Relaxed structures from a DFT study of C on Si's site near the interface of SiO2 on the polar faces of 4H-SiC

They can include metastable forms and reference structures, such as a clean host or a free molecule. Learned potentials proposed many of the starting structures, and made any amorphous part.

A periodic cell (C92H8O63Si119, charge -2), relaxed in r2SCAN:
282
Lattice="11.0972 0 0 -0.4268 11.089 0 -0.8096 0.6209 25.9901" pbc="T T T"
C 4.06 4.635 0.487
C 4.93 1.635 0.628
C 3.17 7.625 0.61
C 10.849 0.11 0.748
C 7.96 1.04 0.717
C 1.885 2.381 0.743
C 0.972 5.299 0.709
C 6.157 6.862 0.679
C 8.273 9.026 0.685
C 2.316 10.559 0.742
C 10.013 3.051 0.765
C 7.033 3.887 0.759
C 9.182 6.064 0.798
C 0.18 8.287 0.782
C 5.302 9.816 0.759
Si 3.625 2.898 1.223
Si 2.752 5.853 1.159
Si 6.596 2.172 1.336
Si 5.739 5.128 1.282
Si 7.852 7.318 1.34
Si 4.877 8.086 1.315
Si 1.892 8.815 1.331
Si 7.029 10.323 1.259
Si 4.036 11.043 1.349
Si 1.458 0.66 1.37
Si 0.604 3.577 1.373
Si 8.736 4.315 1.381
Si -0.225 6.582 1.422
Si 9.981 9.497 1.365
Si 9.631 1.365 1.482
C 3.62 2.896 3.143
C 2.748 5.84 3.105
C 1.467 0.667 3.244
C 6.595 2.15 3.218
C 0.616 3.608 3.245
C 8.736 4.352 3.248
C 5.73 5.109 3.173
C 7.876 7.315 3.214
C 4.878 8.07 3.19
C 1.902 8.802 3.212
C 9.999 9.518 3.24
C 7.034 10.312 3.172
C 4.035 11.036 3.221
C 9.601 1.387 3.313
C -0.223 6.569 3.27
Si 6.171 0.428 3.85
Si 3.184 1.177 3.848
Si 5.309 3.384 3.832
Si 2.34 4.12 3.813
Si 7.437 5.591 3.844
Si 4.448 6.337 3.806
Si 1.496 7.069 3.84
Si 6.593 8.569 3.821
Si 3.605 9.306 3.848
Si 0.209 1.893 3.914
Si 8.297 2.63 3.884
Si 10.444 4.842 3.884
Si 9.582 7.802 3.879
Si 0.618 10.024 3.871
Si 8.727 10.748 3.89
C 6.17 0.413 5.74
C 3.183 1.171 5.742
C 5.312 3.373 5.725
C 2.34 4.117 5.715
C 7.441 5.594 5.731
C 4.453 6.337 5.696
C 1.494 7.069 5.733
C 6.591 8.563 5.706
C 3.608 9.3 5.729
C 0.199 1.894 5.785
C 8.297 2.629 5.76
C 10.443 4.847 5.759
C 9.588 7.805 5.753
C 0.618 10.027 5.756
C 8.727 10.755 5.763
Si 4.886 8.062 6.339
Si 1.484 0.664 6.402
Si 9.578 1.392 6.388
Si 6.584 2.135 6.377
Si 3.613 2.889 6.384
Si 0.64 3.626 6.38
Si 8.725 4.362 6.372
Si 5.722 5.108 6.351
Si 2.769 5.836 6.372
Si -0.216 6.578 6.371
Si 7.863 7.332 6.355
Si 1.913 8.801 6.379
Si 10.01 9.529 6.399
Si 7.019 10.268 6.388
Si 4.031 11.016 6.382
C 8.727 4.363 8.245
C 5.72 5.113 8.224
C -0.215 6.585 8.245
C 7.862 7.342 8.22
C 4.888 8.063 8.206
C 1.48 0.671 8.288
C 9.572 1.392 8.259
C 6.581 2.13 8.258
C 3.618 2.879 8.283
C 0.645 3.633 8.257
C 2.766 5.836 8.259
C 1.915 8.802 8.258
C 10.018 9.533 8.283
C 7.018 10.272 8.271
C 4.033 11.011 8.268
Si 6.983 3.872 8.844
Si 9.149 6.127 8.836
Si 7.862 0.906 8.923
Si 4.886 1.632 8.944
Si 1.912 2.402 8.925
Si 10.035 3.113 8.855
Si 4.037 4.607 8.915
Si 1.063 5.359 8.913
Si 6.154 6.843 8.87
Si 3.206 7.569 8.895
Si 0.218 8.302 8.907
Si 8.297 9.045 8.906
Si 5.308 9.764 8.912
Si 2.338 10.519 8.913
Si -0.662 11.267 8.911
C 10.043 3.108 10.717
C 6.961 3.894 10.696
C 9.118 6.15 10.687
C 7.846 0.895 10.832
C 1.91 2.411 10.829
C 4.041 4.601 10.825
C 1.076 5.379 10.819
C 6.01 6.982 10.778
C 3.405 7.623 10.803
C 0.247 8.295 10.795
C 8.307 9.049 10.805
C 5.262 9.56 10.825
C 2.335 10.521 10.805
C -0.664 11.278 10.799
C 4.89 1.6 10.868
C 4.895 8.05 11.018
Si 8.715 4.377 11.114
Si 1.482 0.672 11.415
Si 5.738 5.175 11.419
Si -0.261 6.579 11.404
Si 7.8 7.339 11.428
Si 1.99 8.785 11.443
Si 10.034 9.539 11.401
Si 9.575 1.418 11.456
Si 6.595 2.17 11.452
Si 3.611 2.884 11.501
Si 0.617 3.641 11.459
Si 2.829 5.896 11.47
Si 6.973 10.212 11.477
Si 4.043 10.909 11.506
C 8.737 4.353 12.838
C 1.482 0.681 13.273
C 5.807 5.109 13.313
C -0.28 6.542 13.305
C 7.887 7.294 13.339
C 1.909 8.799 13.323
C 10.025 9.563 13.264
C 9.59 1.46 13.431
C 6.622 2.183 13.38
C 0.575 3.636 13.415
C 2.805 5.873 13.372
C 7.025 10.272 13.376
C 4.02 10.973 13.43
C 3.588 2.922 13.46
Si 7.632 5.457 13.817
Si 8.356 2.886 13.883
Si 10.199 4.803 13.856
Si 1.439 7.076 13.901
Si 9.6 7.823 13.858
C 4.929 8.084 13.853
Si 0.63 10.04 13.886
Si 8.738 10.783 13.935
Si 6.168 0.427 13.97
Si 3.175 1.146 13.963
Si 0.233 1.881 13.995
Si 5.352 3.418 13.962
Si 2.267 4.211 14.036
Si 4.565 6.357 14.02
Si 6.625 8.53 14.098
Si 3.583 9.204 14.15
C 8.727 4.407 15.159
H 1.273 7.116 15.352
O 9.634 7.979 15.497
O 0.634 10.229 15.536
O 6.058 0.476 15.597
O 2.956 1.043 15.603
O 5.517 3.517 15.615
O 4.696 5.994 15.645
O 8.816 10.565 15.58
O 0.434 1.672 15.668
O 2.016 4.463 15.67
O 7.11 8.603 15.716
O 3.123 9.072 15.778
Si 1.535 0.542 16.219
H 8.715 4.442 16.246
Si 8.606 9.054 16.164
Si 5.158 4.772 16.567
Si 6.208 0.802 17.148
H 10.393 1.738 17.059
Si 2.415 5.093 17.112
O 2.463 6.708 17.159
Si 3.02 8.244 17.161
O 7.448 1.824 17.334
O 3.858 4.442 17.487
O 6.262 5.152 17.691
O 8.891 9.009 17.742
O 4.888 1.536 17.766
O 4.517 8.212 17.781
O 1.251 11.463 17.825
O 10.028 1.56 17.941
O 6.046 10.469 17.897
O 2.021 9.008 18.2
O 1.48 4.543 18.33
Si 8.62 2.176 18.382
O 8.743 3.795 18.55
Si 5.572 9.091 18.606
O 8.954 6.511 18.72
Si 8.418 8.033 18.931
O 6.805 8.111 18.974
Si 1.46 10.309 18.969
Si 4.534 2.223 19.191
Si 5.867 5.024 19.288
O 2.959 2.558 19.351
Si 8.697 5.107 19.497
O 5.432 3.495 19.567
Si 1.857 3.688 19.662
H 4.843 5.973 19.716
O 0.035 10.083 19.693
O 8.18 1.462 19.774
O 4.865 9.526 19.99
O 0.494 3.003 20.219
O 7.222 5.248 20.152
O 2.501 10.653 20.194
O 4.974 1.129 20.29
O 9.022 8.617 20.307
O 9.791 4.907 20.668
Si 4.06 10.735 20.672
Si 10.068 9.722 20.845
O 2.41 4.656 20.877
Si 8.653 1.192 21.286
Si -0.54 3.629 21.309
O 9.235 11.013 21.358
O 9.487 2.512 21.743
O 1.043 6.714 21.749
O -0.244 9.043 22.092
O 7.325 0.956 22.201
Si 1.641 5.262 22.173
O 4.519 10.648 22.228
O 0.396 4.239 22.509
Si 0.186 7.648 22.757
Si 5.61 11.524 23.062
O 9.957 6.803 23.194
O 2.53 5.525 23.498
O 5.203 1.569 23.82
O 1.138 7.92 24.042
O 8.835 4.457 24.079
O 4.096 3.703 24.2
O 3.932 8.179 24.248
O 9.77 2.032 24.307
O 5.079 5.991 24.29
O 6.671 8.253 24.258
O 2.384 10.117 24.318
O 8.706 10.378 24.318
O 6.164 10.661 24.296
O -0.003 11.234 24.319
O 2.612 1.585 24.351
Si 9.587 5.876 24.46
Si 3.677 5.18 24.599
Si 4.063 2.21 24.743
Si 5.318 7.514 24.807
Si 2.441 8.563 24.759
Si 7.314 9.673 24.828
Si 1.496 11.318 24.896
Si 9.632 11.625 24.88
Si 8.799 3.122 25.034
O 7.444 2.145 25.303
O -0.095 5.666 25.266
O 8.538 6.756 25.336
H 0.991 3.013 25.639
H 6.259 4.494 25.655
H -0.651 8.862 25.677
H 4.46 10.451 25.657

A periodic cell (C92H8O63Si119, charge -2), relaxed in r2SCAN:
282
Lattice="11.0972 0 0 -0.4268 11.089 0 -0.8096 0.6209 25.9901" pbc="T T T"
C 4.053 4.628 0.507
C 4.928 1.626 0.646
C 3.161 7.618 0.628
C 7.952 1.036 0.74
C 0.963 5.295 0.73
C 6.149 6.856 0.702
C 8.265 9.023 0.701
C 10.842 0.106 0.763
C 1.879 2.376 0.758
C 10.005 3.046 0.784
C 7.024 3.883 0.781
C 9.174 6.061 0.814
C 0.173 8.283 0.801
C 5.296 9.808 0.781
C 2.31 10.554 0.757
Si 3.619 2.889 1.242
Si 2.745 5.846 1.181
Si 5.73 5.122 1.306
Si 4.868 8.079 1.342
Si 1.886 8.812 1.349
Si 7.023 10.315 1.282
Si 1.452 0.656 1.386
Si 6.588 2.169 1.361
Si 0.597 3.572 1.39
Si 8.728 4.312 1.399
Si -0.235 6.579 1.441
Si 7.844 7.315 1.36
Si 9.973 9.493 1.384
Si 4.027 11.035 1.37
Si 9.624 1.359 1.502
C 2.741 5.834 3.125
C 6.584 2.144 3.241
C 3.614 2.889 3.164
C 5.719 5.105 3.198
C 7.864 7.313 3.236
C 4.868 8.065 3.217
C 1.895 8.798 3.229
C 7.023 10.305 3.194
C 4.027 11.028 3.242
C 1.46 0.662 3.258
C 9.591 1.38 3.331
C 0.607 3.601 3.26
C 8.725 4.35 3.265
C -0.234 6.565 3.288
C 9.987 9.514 3.258
Si 2.33 4.114 3.83
Si 4.439 6.334 3.838
Si 6.161 0.421 3.879
Si 3.178 1.168 3.872
Si 0.2 1.887 3.93
Si 8.289 2.626 3.904
Si 5.301 3.382 3.861
Si 10.435 4.837 3.903
Si 7.427 5.589 3.871
Si 1.485 7.064 3.861
Si 9.569 7.797 3.903
Si 6.58 8.564 3.854
Si 3.597 9.299 3.878
Si 0.607 10.02 3.886
Si 8.713 10.743 3.913
C 2.332 4.109 5.727
C 4.442 6.336 5.729
C 1.482 7.064 5.744
C 6.576 8.559 5.743
C 6.16 0.411 5.764
C 3.179 1.16 5.768
C 0.189 1.887 5.795
C 8.287 2.626 5.775
C 5.305 3.379 5.755
C 10.433 4.843 5.772
C 7.431 5.592 5.754
C 9.57 7.8 5.777
C 3.597 9.295 5.76
C 0.607 10.025 5.764
C 8.707 10.747 5.785
Si 1.472 0.658 6.417
Si 9.566 1.386 6.404
Si 6.576 2.133 6.401
Si 3.604 2.883 6.404
Si 0.629 3.619 6.395
Si 8.717 4.358 6.392
Si 5.719 5.117 6.393
Si 2.751 5.829 6.393
Si -0.226 6.573 6.391
Si 7.847 7.324 6.397
Si 4.869 8.058 6.399
Si 1.893 8.794 6.4
Si 10 9.527 6.413
Si 6.998 10.267 6.43
Si 4.033 11.008 6.423
C 1.471 0.664 8.294
C 9.562 1.383 8.265
C 6.573 2.127 8.273
C 3.608 2.873 8.292
C 0.63 3.618 8.262
C 8.72 4.357 8.256
C 5.718 5.128 8.272
C 2.745 5.815 8.258
C -0.225 6.578 8.254
C 7.836 7.334 8.264
C 4.85 8.049 8.268
C 1.887 8.801 8.258
C 10.002 9.534 8.279
C 6.989 10.266 8.313
C 4.038 10.996 8.316
Si 7.858 0.905 8.948
Si 1.901 2.393 8.935
Si 10.024 3.1 8.866
Si 6.978 3.867 8.859
Si 4.021 4.608 8.932
Si 1.045 5.342 8.932
Si 9.146 6.121 8.858
Si 0.193 8.3 8.922
Si 8.294 9.048 8.929
Si 2.324 10.505 8.93
Si -0.672 11.26 8.922
Si 4.878 1.632 8.958
Si 6.117 6.873 8.973
Si 3.138 7.545 8.96
Si 5.288 9.716 9.004
C 10.028 3.085 10.72
C 6.961 3.888 10.703
C 9.141 6.132 10.693
C 2.986 7.497 10.726
C 7.865 0.915 10.842
C 1.901 2.398 10.834
C 4.025 4.598 10.827
C 1.015 5.301 10.829
C 0.149 8.307 10.8
C 8.316 9.066 10.8
C 2.314 10.506 10.806
C -0.671 11.278 10.809
C 4.885 1.602 10.873
C 6.108 6.971 10.889
C 5.325 9.626 10.926
Si 8.72 4.373 11.114
Si 1.476 0.661 11.413
Si 5.737 5.172 11.398
Si 2.744 5.874 11.419
Si -0.27 6.559 11.396
Si 7.84 7.361 11.442
Si 1.899 8.745 11.384
Si 10.005 9.546 11.409
Si 9.568 1.417 11.456
Si 6.602 2.168 11.455
Si 3.604 2.885 11.496
Si 0.585 3.607 11.458
Si 7.003 10.21 11.492
Si 4.033 10.907 11.483
C 5.634 8.269 11.754
C 8.748 4.337 12.838
C 4.989 8.072 13.242
C 1.486 0.674 13.275
C 5.824 5.089 13.269
C 2.793 5.858 13.343
C -0.266 6.53 13.308
C 7.948 7.256 13.322
C 1.886 8.79 13.273
C 10.027 9.563 13.285
C 9.595 1.458 13.438
C 6.621 2.187 13.392
C 0.573 3.621 13.419
C 7.05 10.321 13.366
C 4.031 10.972 13.396
C 3.591 2.915 13.461
Si 7.652 5.447 13.805
Si 4.57 6.343 13.839
Si 8.362 2.879 13.888
Si 10.207 4.794 13.857
Si 1.444 7.072 13.878
Si 9.623 7.81 13.868
Si 6.69 8.537 13.878
Si 3.602 9.183 13.926
Si 0.641 10.031 13.88
Si 8.746 10.792 13.948
Si 6.181 0.431 13.958
Si 3.178 1.138 13.955
Si 0.234 1.874 13.99
Si 5.351 3.429 13.95
Si 2.262 4.203 14.023
C 8.728 4.397 15.16
H 1.281 7.149 15.327
O 4.793 6.225 15.503
O 9.58 7.963 15.506
O 0.712 10.202 15.539
O 6.034 0.459 15.582
O 2.974 1.039 15.598
O 5.503 3.66 15.591
O 7.017 8.581 15.57
O 3.42 8.895 15.575
O 8.77 10.542 15.589
O 0.429 1.651 15.664
O 2.013 4.48 15.659
Si 8.495 9.018 16.113
Si 1.547 0.547 16.206
H 8.71 4.438 16.246
Si 5.193 4.981 16.47
Si 3.125 8.256 17.04
Si 6.218 0.758 17.129
H 10.389 1.698 17.07
Si 2.417 5.16 17.072
O 2.452 6.776 17.094
O 7.434 1.807 17.318
O 3.907 4.63 17.401
O 6.286 5.33 17.618
O 8.762 8.976 17.697
O 1.65 0.436 17.82
O 4.879 1.445 17.756
O 4.566 8.188 17.771
O 10.01 1.532 17.949
O 6.103 10.426 17.862
O 2.149 9.146 18.001
O 1.524 4.616 18.32
Si 8.603 2.159 18.37
O 8.73 3.778 18.524
Si 5.6 9.079 18.612
O 8.965 6.488 18.692
Si 8.404 7.998 18.915
Si 1.51 10.33 18.897
Si 4.565 2.235 19.133
O 6.793 8.078 19.05
Si 5.88 5.067 19.2
O 3.003 2.627 19.278
O 5.502 3.506 19.377
Si 8.696 5.089 19.473
Si 1.892 3.732 19.634
O 0.107 9.991 19.634
H 4.829 5.951 19.693
O 8.158 1.462 19.77
O 4.88 9.579 19.963
O 7.216 5.254 20.107
O 2.527 10.678 20.14
O 0.53 3.03 20.174
O 4.972 1.199 20.305
O 9.07 8.584 20.26
Si 4.076 10.784 20.648
O 9.78 4.877 20.653
Si -0.981 9.689 20.788
O 2.438 4.666 20.879
Si 8.681 1.164 21.261
Si -0.517 3.613 21.278
O 9.274 10.988 21.277
O 9.542 2.468 21.718
O 1.048 6.703 21.756
O -0.227 9.03 22.069
O 7.368 0.926 22.206
Si 1.652 5.252 22.175
O 4.529 10.675 22.206
O 0.409 4.222 22.487
Si 0.188 7.642 22.758
Si 5.628 11.527 23.057
O 9.959 6.8 23.205
O 2.527 5.509 23.512
O 5.221 1.574 23.821
O 1.135 7.916 24.048
O 8.831 4.456 24.098
O 4.1 3.696 24.224
O 9.755 2.028 24.319
O 5.072 5.987 24.312
O 3.927 8.177 24.271
O 6.664 8.246 24.281
O 2.377 10.11 24.334
O 8.703 10.373 24.334
O 6.158 10.653 24.296
O -0.006 11.241 24.333
O 2.625 1.573 24.364
Si 9.584 5.877 24.475
Si 3.671 5.172 24.618
Si 4.077 2.199 24.754
Si 5.311 7.509 24.83
Si 2.433 8.556 24.776
Si 7.307 9.67 24.842
Si 1.494 11.316 24.91
Si 9.626 11.624 24.894
Si 8.791 3.12 25.052
O 7.436 2.14 25.326
O -0.1 5.667 25.284
O 8.534 6.757 25.352
H 0.989 3.009 25.653
H 6.246 4.489 25.677
H -0.658 8.858 25.696
H 4.455 10.441 25.679

A periodic cell (C92H8O63Si119, charge -1, net moment 1 μB), relaxed in r2SCAN:
282
Lattice="11.0972 0 0 -0.4268 11.089 0 -0.8096 0.6209 25.9901" pbc="T T T"
C 4.059 4.634 0.492
C 4.93 1.634 0.634
C 3.168 7.624 0.615
C 7.959 1.04 0.722
C 1.883 2.381 0.747
C 0.969 5.299 0.715
C 6.157 6.861 0.685
C 8.274 9.025 0.688
C 2.315 10.559 0.745
C 10.848 0.109 0.751
C 10.012 3.05 0.772
C 7.032 3.887 0.763
C 9.181 6.064 0.802
C 0.18 8.287 0.788
C 5.302 9.815 0.767
Si 3.623 2.897 1.224
Si 2.751 5.851 1.159
Si 6.594 2.173 1.337
Si 5.738 5.127 1.281
Si 7.852 7.319 1.34
Si 4.876 8.084 1.319
Si 1.892 8.816 1.331
Si 7.031 10.321 1.258
Si 4.032 11.042 1.35
Si 1.457 0.66 1.369
Si 0.603 3.577 1.374
Si 8.736 4.315 1.38
Si -0.227 6.583 1.424
Si 9.981 9.497 1.366
Si 9.631 1.363 1.485
C 3.619 2.897 3.149
C 2.748 5.84 3.11
C 1.467 0.667 3.247
C 6.594 2.15 3.222
C 5.728 5.109 3.178
C 7.876 7.317 3.218
C 4.877 8.071 3.198
C 1.902 8.803 3.216
C 9.998 9.519 3.245
C 7.034 10.312 3.175
C 4.034 11.036 3.225
C 9.601 1.387 3.318
C 0.617 3.607 3.251
C 8.735 4.354 3.251
C -0.223 6.569 3.275
Si 3.183 1.177 3.848
Si 5.309 3.384 3.833
Si 2.339 4.123 3.813
Si 7.437 5.593 3.845
Si 4.447 6.337 3.807
Si 1.495 7.07 3.842
Si 6.593 8.571 3.821
Si 3.604 9.307 3.849
Si 6.17 0.428 3.852
Si 0.209 1.894 3.915
Si 8.297 2.631 3.884
Si 10.444 4.842 3.885
Si 9.582 7.803 3.88
Si 0.617 10.025 3.871
Si 8.726 10.75 3.891
C 6.171 0.417 5.743
C 3.184 1.172 5.747
C 5.313 3.378 5.731
C 2.342 4.122 5.722
C 7.441 5.596 5.733
C 4.452 6.339 5.702
C 1.492 7.071 5.735
C 6.593 8.566 5.711
C 3.605 9.304 5.734
C 0.2 1.896 5.788
C 8.297 2.631 5.762
C 10.442 4.849 5.762
C 9.586 7.807 5.758
C 0.62 10.029 5.762
C 8.726 10.755 5.769
Si 4.885 8.066 6.337
Si 1.482 0.667 6.402
Si 9.578 1.395 6.388
Si 6.585 2.138 6.378
Si 3.614 2.89 6.385
Si 0.639 3.629 6.382
Si 8.726 4.363 6.373
Si 5.727 5.111 6.351
Si 2.764 5.841 6.373
Si -0.217 6.578 6.372
Si 7.864 7.33 6.355
Si 1.909 8.799 6.38
Si 10.011 9.53 6.399
Si 7.016 10.275 6.389
Si 4.036 11.023 6.382
C 8.728 4.364 8.246
C 5.723 5.114 8.228
C -0.215 6.585 8.246
C 7.861 7.339 8.224
C 4.888 8.064 8.203
C 1.482 0.67 8.288
C 9.575 1.393 8.259
C 6.582 2.13 8.259
C 3.617 2.882 8.282
C 0.645 3.632 8.258
C 2.763 5.84 8.264
C 1.912 8.799 8.262
C 10.016 9.535 8.282
C 7.016 10.277 8.275
C 4.036 11.016 8.272
Si 6.986 3.87 8.844
Si 9.152 6.125 8.835
Si 7.867 0.911 8.922
Si 4.886 1.64 8.944
Si 1.911 2.402 8.927
Si 10.036 3.113 8.856
Si 4.037 4.609 8.919
Si 1.059 5.356 8.914
Si 6.152 6.845 8.867
Si 3.209 7.571 8.889
Si 0.212 8.302 8.906
Si 8.297 9.047 8.909
Si 5.307 9.762 8.903
Si 2.337 10.52 8.918
Si -0.662 11.268 8.912
C 10.044 3.107 10.716
C 6.963 3.893 10.695
C 9.12 6.148 10.685
C 7.848 0.897 10.83
C 1.909 2.412 10.829
C 4.04 4.597 10.825
C 1.075 5.378 10.819
C 6.018 6.975 10.774
C 3.397 7.621 10.799
C 0.246 8.294 10.794
C 8.31 9.049 10.803
C 5.264 9.569 10.817
C 2.331 10.524 10.804
C -0.664 11.279 10.799
C 4.89 1.601 10.867
C 4.897 8.05 11.047
Si 8.718 4.374 11.114
Si 1.478 0.675 11.417
Si 5.735 5.166 11.417
Si -0.262 6.577 11.405
Si 7.809 7.341 11.424
Si 1.984 8.792 11.44
Si 10.037 9.541 11.403
Si 9.576 1.419 11.459
Si 6.597 2.171 11.455
Si 3.61 2.882 11.505
Si 0.616 3.64 11.462
Si 2.828 5.887 11.469
Si 6.982 10.214 11.472
Si 4.036 10.914 11.503
C 8.737 4.352 12.837
C 1.483 0.68 13.271
C 5.809 5.108 13.303
C -0.281 6.542 13.303
C 7.887 7.29 13.327
C 1.906 8.797 13.315
C 10.025 9.563 13.263
C 9.589 1.46 13.43
C 6.622 2.183 13.379
C 0.574 3.635 13.413
C 2.802 5.874 13.367
C 7.021 10.274 13.364
C 4.023 10.973 13.421
C 3.588 2.921 13.459
Si 7.632 5.455 13.816
C 4.928 8.081 13.783
Si 8.356 2.886 13.885
Si 10.198 4.803 13.858
Si 1.436 7.076 13.902
Si 9.598 7.822 13.857
Si 0.63 10.039 13.887
Si 8.735 10.782 13.934
Si 6.168 0.428 13.972
Si 3.175 1.145 13.964
Si 0.233 1.88 13.997
Si 5.352 3.419 13.963
Si 2.264 4.211 14.038
Si 4.566 6.354 14.006
Si 6.625 8.529 14.077
Si 3.583 9.2 14.133
C 8.725 4.409 15.159
H 1.272 7.122 15.352
O 9.617 7.974 15.492
O 0.642 10.225 15.534
O 6.058 0.471 15.594
O 2.959 1.036 15.599
O 5.518 3.535 15.609
O 4.713 6.018 15.63
O 8.802 10.557 15.574
O 0.437 1.669 15.665
O 2.013 4.468 15.665
O 7.091 8.597 15.694
O 3.148 9.051 15.758
Si 1.537 0.54 16.222
H 8.71 4.445 16.245
Si 8.586 9.046 16.161
Si 5.163 4.793 16.562
Si 6.211 0.793 17.15
H 10.397 1.742 17.075
Si 2.411 5.097 17.112
O 2.459 6.712 17.146
Si 3.027 8.243 17.156
O 7.45 1.817 17.328
O 3.86 4.457 17.472
O 6.264 5.171 17.685
O 8.872 9.002 17.735
O 4.889 1.525 17.762
O 4.519 8.207 17.78
O 1.248 11.468 17.825
O 10.025 1.549 17.949
O 6.051 10.457 17.889
O 2.027 9.02 18.18
O 1.482 4.544 18.328
Si 8.617 2.172 18.385
O 8.742 3.791 18.541
Si 5.573 9.085 18.611
O 8.957 6.507 18.714
Si 8.415 8.024 18.932
O 6.802 8.102 18.98
Si 1.463 10.311 18.968
Si 4.539 2.221 19.186
O 2.965 2.563 19.341
Si 5.871 5.026 19.284
O 5.441 3.493 19.546
Si 8.7 5.102 19.493
Si 1.861 3.687 19.662
H 4.842 5.968 19.718
O 0.038 10.075 19.688
O 8.171 1.463 19.776
O 4.865 9.528 19.99
O 7.226 5.246 20.148
O 0.499 2.999 20.217
O 2.503 10.653 20.191
O 4.976 1.131 20.29
O 9.025 8.612 20.302
O 9.795 4.901 20.662
Si 4.061 10.737 20.671
Si 10.069 9.719 20.841
O 2.412 4.655 20.877
Si 8.654 1.19 21.285
Si -0.537 3.624 21.306
O 9.235 11.009 21.353
O 9.491 2.507 21.744
O 1.046 6.714 21.752
O -0.244 9.043 22.091
O 7.33 0.953 22.208
Si 1.64 5.26 22.171
O 4.519 10.649 22.228
O 0.396 4.238 22.508
Si 0.186 7.649 22.756
Si 5.612 11.522 23.061
O 9.959 6.803 23.198
O 2.528 5.522 23.502
O 5.206 1.565 23.828
O 1.136 7.92 24.047
O 8.83 4.461 24.089
O 4.101 3.702 24.211
O 9.768 2.033 24.312
O 5.079 5.99 24.299
O 3.932 8.181 24.258
O 6.674 8.249 24.265
O 2.386 10.118 24.324
O 8.708 10.375 24.324
O 6.162 10.659 24.301
O -0.003 11.235 24.323
O 2.611 1.587 24.359
Si 9.588 5.878 24.462
Si 3.675 5.179 24.597
Si 4.066 2.207 24.743
Si 5.319 7.513 24.809
Si 2.439 8.562 24.759
Si 7.314 9.672 24.827
Si 1.496 11.319 24.895
Si 9.631 11.625 24.879
Si 8.798 3.123 25.036
O 7.443 2.144 25.313
O -0.096 5.664 25.275
O 8.543 6.762 25.342
H 0.991 3.013 25.642
H 6.257 4.494 25.658
H -0.651 8.86 25.683
H 4.46 10.449 25.665
